Relaxed point defects in LiCu4Cd10Ga5S20 (I-4)

Each is one defect in a periodic cell, named by the atoms that it adds and removes. Nearby atoms may have rearranged, and its site needn't be the most stable one. Unless it was free, the lattice is the bulk crystal's, which may come from another functional.

In in place of one Cd atom (Cd19Cu8Ga10InLi2S40, charge +1), relaxed in r2SCAN:
80
Lattice="0 0 11.0509 12.5757 0 0 0 12.5757 0" pbc="T T T"
Cd 11.328 3.762 0.009
Cu 10.053 7.554 0.011
Cd 1.239 8.806 0.012
Cu 5.021 10.067 0.003
Li 0.014 12.572 0.013
S 5.738 2.065 1.354
S 9.345 2.929 1.368
S 0.724 4.598 1.382
S 4.316 5.451 1.365
S 8.245 7.13 1.387
S 11.854 7.983 1.392
S 3.23 9.626 1.381
S 6.828 10.522 1.357
S 10.726 12.129 1.441
S 1.872 0.442 1.462
Cd 6.333 0.028 2.743
Ga 5.029 3.749 2.737
Cd 8.818 5.02 2.728
Cd 3.719 7.515 2.718
Ga 7.577 8.856 2.728
Ga 10.041 1.264 2.786
Cd 1.247 2.533 2.791
Ga 12.572 6.282 2.759
Cd 11.317 10.052 2.784
Ga 2.508 11.285 2.781
S 3.356 3.041 4.142
S 6.73 4.456 4.078
S 10.882 5.563 4.129
S 1.688 6.994 4.149
S 5.817 8.186 4.107
S 8.357 0.559 4.181
S 11.736 1.98 4.154
S 9.229 9.514 4.16
S 0.828 10.603 4.169
S 4.241 12.001 4.183
Cd 12.547 0.009 5.525
Cu 3.785 1.256 5.526
Cd 7.544 2.55 5.535
Cu 11.308 3.781 5.527
Cd 2.516 5.014 5.515
Li 6.296 6.287 5.534
Cd 10.081 7.527 5.513
Cu 1.268 8.805 5.528
In 5.031 10.064 5.538
Cu 8.775 11.311 5.528
S 1.961 0.843 6.878
S 5.571 1.704 6.906
S 9.519 3.352 6.91
S 0.542 4.222 6.884
S 4.443 5.841 6.949
S 12.051 8.353 6.889
S 3.092 9.246 6.886
S 6.97 10.861 6.897
S 10.579 11.734 6.896
S 8.155 6.726 6.951
Ga 6.258 0.032 8.299
Cd 10.065 1.262 8.262
Ga 1.256 2.542 8.263
Cd 5.031 3.77 8.323
Ga 8.831 5.024 8.32
Cd 12.565 6.276 8.292
Ga 3.783 7.519 8.325
Cd 7.571 8.764 8.333
Ga 11.315 10.036 8.256
Cd 2.494 11.366 8.276
S 7.978 0.704 9.642
S 12.139 1.842 9.619
S 0.445 10.72 9.61
S 2.937 3.231 9.669
S 7.123 4.311 9.681
S 10.505 5.747 9.705
S 2.071 6.85 9.675
S 5.464 8.269 9.683
S 9.639 9.352 9.673
S 4.582 11.851 9.658
Cd 3.761 1.257 11.036
Cu 7.549 2.5 11.04
Cu 2.507 5.04 11.039
Cd 6.292 6.28 11.049
Cd 8.816 11.331 11.041

In in place of one Cd atom (Cd19Cu8Ga10InLi2S40, charge -1), relaxed in r2SCAN:
80
Lattice="0 0 11.0509 12.5757 0 0 0 12.5757 0" pbc="T T T"
Cu 7.571 2.47 0.029
Cu 10.113 7.554 0.013
Cd 1.247 8.82 0.004
Cu 5.017 10.085 0
Cu 2.469 5.104 0.051
S 5.732 2.048 1.348
S 4.328 5.453 1.345
S 1.86 0.418 1.424
S 9.389 2.909 1.401
S 0.682 4.615 1.438
S 8.291 7.16 1.372
S 11.886 7.995 1.42
S 3.231 9.61 1.38
S 6.828 10.524 1.37
S 10.728 12.112 1.432
Ga 5.029 3.743 2.718
Cd 8.806 5.03 2.689
Cd 3.762 7.517 2.746
Ga 7.557 8.834 2.74
Cd 6.281 0.014 2.788
Ga 10.067 1.24 2.8
Cd 1.266 2.509 2.755
Ga 12.568 6.294 2.809
Cd 11.318 10.056 2.797
Ga 2.529 11.293 2.773
S 3.347 3.06 4.123
S 6.733 4.451 4.059
S 10.848 5.583 4.14
S 5.857 8.113 4.084
S 9.227 9.525 4.149
S 8.366 0.557 4.167
S 11.767 1.96 4.155
S 1.712 6.969 4.175
S 0.836 10.586 4.155
S 4.201 12.003 4.152
Cu 3.709 1.251 5.495
Cd 7.525 2.549 5.53
Cu 11.295 3.777 5.493
Cd 10.051 7.553 5.52
Cu 1.288 8.786 5.521
Cd 5.043 10.038 5.515
Cu 8.771 11.32 5.514
Cd 0 12.558 5.523
Cd 2.596 5.011 5.585
Li 6.279 6.259 5.573
S 5.583 1.548 6.758
S 0.528 4.205 6.84
S 1.931 0.846 6.912
S 9.513 3.373 6.888
S 12.039 8.371 6.866
S 3.08 9.218 6.903
S 7.02 10.801 6.914
S 10.591 11.719 6.87
S 8.179 6.712 6.979
S 4.48 5.772 7.052
Cd 9.898 1.221 8.191
Cd 0.137 6.307 8.222
Cd 2.507 11.315 8.24
Ga 6.249 12.526 8.218
Ga 1.069 2.501 8.281
Ga 3.804 7.528 8.295
Cd 7.58 8.768 8.334
Ga 11.314 10.04 8.258
Ga 8.994 5.079 8.357
In 5.094 3.514 8.759
S 7.898 0.69 9.646
S 11.911 1.775 9.573
S 0.44 10.733 9.609
S 4.567 11.854 9.641
S 10.718 5.818 9.674
S 2.112 6.875 9.698
S 5.476 8.281 9.687
S 9.657 9.355 9.69
S 2.492 3.187 9.856
S 7.518 4.436 9.899
Li 12.565 0.017 11.039
Cd 3.745 1.3 10.967
Cd 11.339 3.766 11.035
Cd 6.314 6.306 11.037
Cd 8.795 11.34 11.035

In in place of one Cd atom (Cd39Cu16Ga20InLi4S80, atomic moments summing to 0.7 μB), relaxed in r2SCAN:
160
Lattice="0 12.5757 -11.0509 12.5757 0 -11.0509 -12.5757 0 -11.0509" pbc="T T T"
S 0.836 10.601 -28.994
Cu 1.266 8.797 -27.626
Cu -3.784 11.309 -27.628
Cd -0.006 12.571 -27.63
S -0.546 8.351 -26.274
S -1.977 11.736 -26.261
S 3.063 9.222 -26.246
S -5.572 10.88 -26.236
Cd 0.021 6.296 -24.868
Ga -1.258 10.036 -24.895
Cd 2.518 11.316 -24.897
Ga 6.298 12.537 -24.864
Ga -6.294 12.574 -24.863
Ga 3.756 7.545 -24.834
Cd -5.027 8.813 -24.836
S -2.03 5.757 -23.455
S 2.072 6.839 -23.455
S 5.456 8.264 -23.466
S -2.936 9.352 -23.483
S 0.446 10.726 -23.544
S -7.99 11.859 -23.489
S 4.588 11.857 -23.496
Cd -1.247 3.766 -22.088
Cu 2.505 5.025 -22.103
Cd -6.289 6.311 -22.081
Cu -2.504 7.56 -22.102
Cd 1.25 8.812 -22.093
Cu -7.55 10.071 -22.101
Cu 5.021 10.07 -22.1
Cd -3.767 11.326 -22.113
Cd 8.813 11.325 -22.112
Li 0.001 12.573 -22.104
S 1.848 0.445 -20.664
S -3.222 2.929 -20.72
S 0.719 4.595 -20.708
S 4.31 5.451 -20.733
S -4.307 7.13 -20.732
S 8.264 7.125 -20.739
S -0.717 7.99 -20.713
S -9.348 9.639 -20.727
S 3.225 9.642 -20.722
S -5.742 10.514 -20.742
S 6.833 10.515 -20.748
S -1.848 12.125 -20.669
S 10.726 12.128 -20.663
Ga 5.03 3.748 -19.373
Cd -3.765 5.031 -19.374
Cd -8.813 7.547 -19.366
Cd 3.765 7.544 -19.369
Ga -5.024 8.831 -19.363
Ga 7.543 8.825 -19.37
Ga -2.537 1.253 -19.306
Cd 1.252 2.521 -19.312
Ga -0.005 6.293 -19.342
Cd -1.256 10.055 -19.308
Cd 11.318 10.053 -19.307
Ga -10.04 11.314 -19.314
Ga 2.535 11.314 -19.305
Cd 6.288 12.573 -19.336
S 3.352 3.066 -17.955
S -5.84 4.439 -18.018
S 6.731 4.437 -18.014
S -1.698 5.572 -17.97
S -10.881 7.006 -17.965
S 1.692 7.008 -17.97
S -6.733 8.138 -18.019
S 5.839 8.141 -18.013
S -3.347 9.516 -17.951
S 9.22 9.513 -17.958
S -4.227 0.545 -17.93
S -0.835 1.975 -17.941
S 0.831 10.604 -17.938
S -8.353 12.024 -17.933
S 4.224 12.032 -17.934
Cu 3.772 1.263 -16.585
Cd -5.043 2.522 -16.566
Cd 7.556 2.527 -16.582
Cu -1.269 3.783 -16.578
Cd -10.051 5.04 -16.587
Cd 2.5 5.037 -16.604
Li -6.287 6.289 -16.578
Li 6.297 6.293 -16.582
Cd -2.522 7.536 -16.586
Cd 10.052 7.54 -16.588
Cu 1.263 8.797 -16.575
Cd -7.539 10.049 -16.566
Cd 5.039 10.058 -16.565
Cu -3.779 11.313 -16.577
S 1.972 0.837 -15.208
S 5.582 1.65 -15.219
S -7.007 1.695 -15.184
S -3.063 3.347 -15.2
S 9.517 3.351 -15.194
S -12.03 4.23 -15.222
S 0.539 4.226 -15.218
S -0.545 8.349 -15.22
S 3.055 9.243 -15.197
S -5.56 10.853 -15.186
S -1.976 11.74 -15.207
S -8.136 5.842 -15.138
S 4.417 5.866 -15.15
S -4.434 6.722 -15.139
S 8.141 6.728 -15.128
Cd -2.543 1.247 -13.847
Cd 10.056 1.253 -13.842
Ga -11.32 2.543 -13.844
Ga 1.215 2.523 -13.849
Cd -7.545 3.766 -13.782
In 5.041 3.754 -13.763
Ga -3.748 5.022 -13.785
Ga 8.871 5.041 -13.782
Cd -0.003 6.291 -13.812
Ga 3.737 7.578 -13.779
Cd -5.024 8.79 -13.779
Ga -1.257 10.037 -13.843
Cd 2.516 11.337 -13.841
S -0.475 1.841 -12.49
S 12.128 1.854 -12.49
S 0.444 10.726 -12.489
S -4.602 0.713 -12.438
S 7.98 0.717 -12.448
S -9.643 3.227 -12.431
S 2.886 3.211 -12.41
S -5.452 4.313 -12.416
S 7.181 4.338 -12.38
S -2.061 5.738 -12.408
S 2.061 6.837 -12.408
S 5.454 8.264 -12.422
S -2.933 9.351 -12.429
Cd -8.812 1.252 -11.061
Cu 2.505 5.029 -11.051
Cu -2.504 7.551 -11.054
Cd 3.765 1.234 -11.048
Cu -5.022 2.507 -11.049
Cu 7.554 2.502 -11.047
Cd -1.253 3.764 -11.037
Cd -6.288 6.286 -11.049
Cd 1.245 8.815 -11.036
S -6.832 2.061 -9.695
S 5.74 2.064 -9.698
S -3.227 2.933 -9.667
S 0.715 4.595 -9.661
S 4.314 5.45 -9.686
S -0.718 7.983 -9.658
S 1.847 0.443 -9.609
Cd -6.289 0.001 -8.285
Ga -2.533 1.252 -8.263
Cd 1.255 2.524 -8.259
Ga 5.031 3.749 -8.314
Cd -3.764 5.034 -8.322
Ga -0.002 6.288 -8.285
S -4.221 0.545 -6.884
S -0.836 1.977 -6.894
S 3.352 3.064 -6.907
S -1.699 5.572 -6.913
Cd -0.002 0.004 -5.523
Cu 3.78 1.267 -5.528
Cu -1.265 3.782 -5.525
S 1.972 0.845 -4.162
Li -0.002 0.002 -0.002
